Relaxed surfaces of Ir5Al3 (P4/mmm)

Miller indices refer to the conventional cell with roughly a = 2.9 Å, c = 13.1 Å. A slab's termination, or an adsorbate's site, needn't be the most stable one. Unless it was free, the lattice is the bulk crystal's, which may come from another functional.

A (104) slab (15 Al and 25 Ir atoms), relaxed in r2SCAN:
40
Lattice="2.9183 0 0 0 17.3904 0 0 0 23.277" pbc="T T F"
Al 1.459 0.143 7.036
Al 1.459 13.293 7.044
Ir 0 15.394 7.198
Al 0 6.746 7.271
Ir 0 2.305 7.369
Ir 1.459 4.576 7.503
Ir 0 11.144 7.477
Ir 1.459 8.889 7.572
Al 1.459 15.606 9.218
Ir 0 0.315 9.255
Ir 0 13.411 9.309
Al 0 4.816 9.543
Ir 1.459 6.876 9.45
Al 1.459 11.288 9.497
Ir 1.459 2.682 9.589
Ir 0 9.188 9.856
Ir 0 15.698 11.316
Al 1.459 13.625 11.364
Ir 1.459 0.733 11.64
Al 0 2.819 11.639
Ir 1.459 4.904 11.637
Ir 0 11.514 11.639
Al 1.459 9.403 11.913
Ir 0 7.33 11.961
Ir 0 13.84 13.421
Al 0 0.821 13.734
Ir 1.459 2.955 13.688
Al 1.459 11.74 13.78
Ir 1.459 16.151 13.827
Ir 0 5.322 14.022
Ir 0 9.617 13.968
Al 1.459 7.421 14.059
Ir 1.459 14.139 15.705
Ir 1.459 1.061 15.774
Ir 0 11.884 15.8
Ir 0 3.332 15.908
Al 0 16.282 16.006
Ir 0 7.634 16.079
Al 1.459 5.494 16.241
Al 1.459 9.735 16.233

A (103) slab (30 Al and 50 Ir atoms), relaxed in r2SCAN:
80
Lattice="5.8366 0 0 0 15.5825 0 0 0 26.3907" pbc="T T F"
Al 0 5.258 7.48
Ir 1.439 3.17 7.797
Ir 4.397 3.17 7.797
Al 1.463 14.345 7.804
Al 4.373 14.345 7.804
Ir 0 0.952 7.918
Ir 2.918 0.95 7.917
Ir 2.918 12.249 8.228
Ir 0 12.259 8.229
Al 1.447 10.171 8.416
Al 4.39 10.171 8.416
Ir 0 8.113 9.087
Ir 2.918 8.119 9.12
Ir 1.549 5.866 9.273
Ir 4.288 5.866 9.273
Al 2.918 3.752 9.703
Al 0 3.79 9.774
Ir 0 14.817 9.977
Ir 2.918 14.807 9.977
Ir 1.445 1.645 10.087
Ir 4.392 1.645 10.087
Al 1.462 12.705 10.196
Al 4.374 12.705 10.196
Ir 0 10.569 10.641
Ir 2.918 10.568 10.639
Al 1.449 8.486 11.097
Al 4.387 8.486 11.097
Ir 0 6.451 11.687
Ir 1.48 4.12 11.776
Ir 4.356 4.12 11.776
Ir 2.918 6.473 11.75
Al 2.918 2.036 12.113
Al 0 2.059 12.13
Ir 0 13.087 12.244
Ir 2.918 13.09 12.258
Ir 1.45 15.5 12.25
Ir 4.386 15.5 12.25
Al 1.472 11.071 12.674
Al 4.365 11.071 12.674
Ir 0 9.026 13.194
Ir 2.918 9.022 13.197
Al 1.446 6.977 13.717
Al 4.39 6.977 13.717
Ir 1.468 2.548 14.141
Ir 4.369 2.548 14.141
Ir 0 4.958 14.133
Ir 2.918 4.961 14.147
Al 0 0.43 14.278
Al 2.918 0.407 14.261
Ir 0 11.575 14.64
Ir 1.438 13.928 14.615
Ir 4.399 13.928 14.615
Ir 2.918 11.597 14.704
Al 1.469 9.562 15.294
Al 4.368 9.562 15.294
Ir 2.918 7.479 15.75
Ir 0 7.48 15.752
Al 1.456 5.343 16.195
Al 4.38 5.343 16.195
Ir 1.474 0.82 16.304
Ir 4.363 0.82 16.304
Ir 0 3.241 16.413
Ir 2.918 3.231 16.414
Al 2.918 14.258 16.617
Al 0 14.296 16.688
Ir 1.369 12.182 17.117
Ir 4.467 12.182 17.117
Ir 0 9.929 17.271
Ir 2.918 9.935 17.304
Al 1.472 7.877 17.975
Al 4.365 7.877 17.975
Ir 0 5.799 18.163
Ir 2.918 5.789 18.162
Ir 0 1.515 18.474
Ir 2.918 1.513 18.472
Al 1.455 3.703 18.587
Al 4.382 3.703 18.587
Ir 1.479 14.878 18.593
Ir 4.358 14.878 18.593
Al 2.918 12.79 18.911

A (110) slab (18 Al and 30 Ir atoms), relaxed in r2SCAN:
48
Lattice="4.1271 0 0 0 12.8905 0 0 0 24.6377" pbc="T T F"
Al 0 1.579 6.934
Al 0 11.311 6.934
Al 2.064 6.445 7.001
Ir 2.064 0 7.133
Ir 2.064 3.058 7.338
Ir 2.064 9.832 7.338
Ir 0 4.949 7.362
Ir 0 7.941 7.362
Ir 0 0 9.204
Al 2.064 1.484 9.182
Ir 0 2.98 9.188
Ir 2.064 4.93 9.241
Ir 2.064 7.961 9.241
Ir 0 9.911 9.188
Al 2.064 11.406 9.182
Al 0 6.445 9.299
Ir 2.064 0 11.283
Al 0 1.534 11.283
Ir 2.064 2.963 11.255
Ir 0 4.932 11.293
Al 2.064 6.445 11.325
Ir 0 7.958 11.293
Ir 2.064 9.927 11.255
Al 0 11.356 11.283
Ir 2.064 4.932 13.345
Al 0 6.445 13.313
Ir 2.064 7.958 13.345
Ir 0 0 13.355
Al 2.064 1.534 13.355
Ir 0 2.963 13.382
Ir 0 9.927 13.382
Al 2.064 11.356 13.355
Al 2.064 6.445 15.339
Ir 2.064 0 15.434
Ir 2.064 2.98 15.449
Ir 0 4.93 15.397
Ir 0 7.961 15.397
Ir 2.064 9.911 15.449
Al 0 1.484 15.456
Al 0 11.406 15.456
Ir 0 3.058 17.3
Ir 2.064 4.949 17.276
Ir 2.064 7.941 17.276
Ir 0 9.832 17.3
Ir 0 0 17.504
Al 0 6.445 17.637
Al 2.064 1.579 17.704
Al 2.064 11.311 17.704
